Relaxed surfaces of Ti9N8Zn2HgCd (P2/m)

Miller indices refer to the conventional cell with roughly a = 5.2 Å, b = 3.0 Å, c = 30.9 Å, beta = 93.2°. A slab's termination, or an adsorbate's site, needn't be the most stable one. Unless it was free, the lattice is the bulk crystal's, which may come from another functional.

A (102) slab (6 Cd, 6 Hg, 48 N, 54 Ti and 12 Zn atoms), relaxed in r2SCAN with the first 77 atoms held:
126
Lattice="3.0001 0 0 0 33.1823 0 0 0 31.8978" pbc="T T F"
N 0 28.91 11.574
Ti 0 4.965 11.691
N 1.5 21.114 11.824
Ti 1.5 30.358 11.939
N 1.5 6.42 12.053
Ti 0 22.569 12.186
N 0 31.806 12.303
Ti 0 7.769 12.455
Zn 1.5 10.09 12.513
N 1.5 24.04 12.541
Ti 1.5 0.087 12.662
Ti 0 25.507 12.9
N 0 1.535 13.026
Hg 0 15.659 13.013
Cd 1.5 12.911 13.256
N 1.5 26.94 13.269
Ti 1.5 2.967 13.397
Ti 0 28.388 13.633
N 0 4.434 13.754
Zn 0 18.393 13.843
Ti 1.5 20.703 13.837
N 1.5 29.851 13.992
Ti 1.5 5.907 14.109
N 0 22.054 14.243
Ti 0 31.299 14.357
N 0 7.363 14.471
Ti 1.5 23.509 14.604
N 1.5 32.747 14.721
Ti 1.5 8.713 14.876
Zn 0 11.024 14.87
N 0 24.982 14.959
Ti 0 1.028 15.081
Ti 1.5 26.449 15.317
N 1.5 2.476 15.444
Cd 1.5 16.505 15.457
Hg 0 13.758 15.7
N 0 27.881 15.687
Ti 0 3.909 15.813
Ti 1.5 29.329 16.051
N 1.5 5.376 16.172
Zn 1.5 19.327 16.2
Ti 0 21.647 16.258
N 0 30.793 16.41
Ti 0 6.848 16.527
N 1.5 22.997 16.66
Ti 1.5 32.241 16.774
N 1.5 8.303 16.889
Ti 0 24.452 17.022
N 0 0.507 17.139
Ti 0 9.652 17.291
Zn 1.5 11.973 17.349
N 1.5 25.923 17.377
Ti 1.5 1.97 17.498
Ti 0 27.39 17.735
Hg 0 17.541 17.849
N 0 3.418 17.862
Cd 1.5 14.794 18.092
N 1.5 28.823 18.105
Ti 1.5 4.85 18.232
Ti 0 30.271 18.468
N 0 6.317 18.59
Zn 0 20.276 18.678
Ti 1.5 22.586 18.673
N 1.5 31.734 18.828
Ti 1.5 7.79 18.945
N 0 23.937 19.078
Ti 0 0 19.192
N 0 9.246 19.306
Ti 1.5 25.392 19.44
N 1.5 1.448 19.556
Ti 1.5 10.596 19.712
Zn 0 12.907 19.706
N 0 26.865 19.795
Ti 0 2.911 19.916
Ti 1.5 28.332 20.152
N 1.5 4.359 20.28
Cd 1.5 18.388 20.293
Ti 0 20.939 7.485
N 1.5 22.273 7.671
Ti 0 23.703 8.231
N 1.5 25.141 8.399
Ti 1.5 18.908 8.934
Ti 0 26.522 8.929
N 1.5 28.015 9.133
Zn 0 16.636 9.358
N 0 20.206 9.374
Ti 0 29.416 9.651
Ti 1.5 21.648 9.781
N 1.5 30.895 9.838
N 0 23.152 10.134
Cd 1.5 14.369 10.151
Ti 0 32.29 10.373
Ti 1.5 24.617 10.528
N 1.5 0.614 10.572
Hg 0 11.782 10.808
N 0 26.028 10.864
Ti 0 2.033 11.09
N 1.5 3.523 11.242
Ti 1.5 27.448 11.239
Ti 0 19.778 11.382
Zn 1.5 17.514 11.494
Ti 0 5.766 20.615
N 0 29.745 20.605
Ti 1.5 31.252 20.766
Hg 0 15.852 20.903
N 1.5 7.236 21.011
Zn 1.5 21.136 21.055
Ti 0 23.558 21.087
Ti 0 8.71 21.328
N 1.5 24.631 21.34
N 0 32.659 21.29
Ti 1.5 0.96 21.485
N 1.5 10.133 21.711
N 0 2.36 22.012
Zn 1.5 13.795 22.027
Ti 0 11.511 22.14
Ti 1.5 3.854 22.209
N 0 5.256 22.735
Hg 0 19.461 22.818
Ti 1.5 6.728 22.925
N 0 8.106 23.431
Ti 1.5 9.581 23.654
Cd 1.5 16.934 23.72
N 0 10.98 24.223
Zn 0 14.588 24.315
Ti 1.5 12.3 24.393
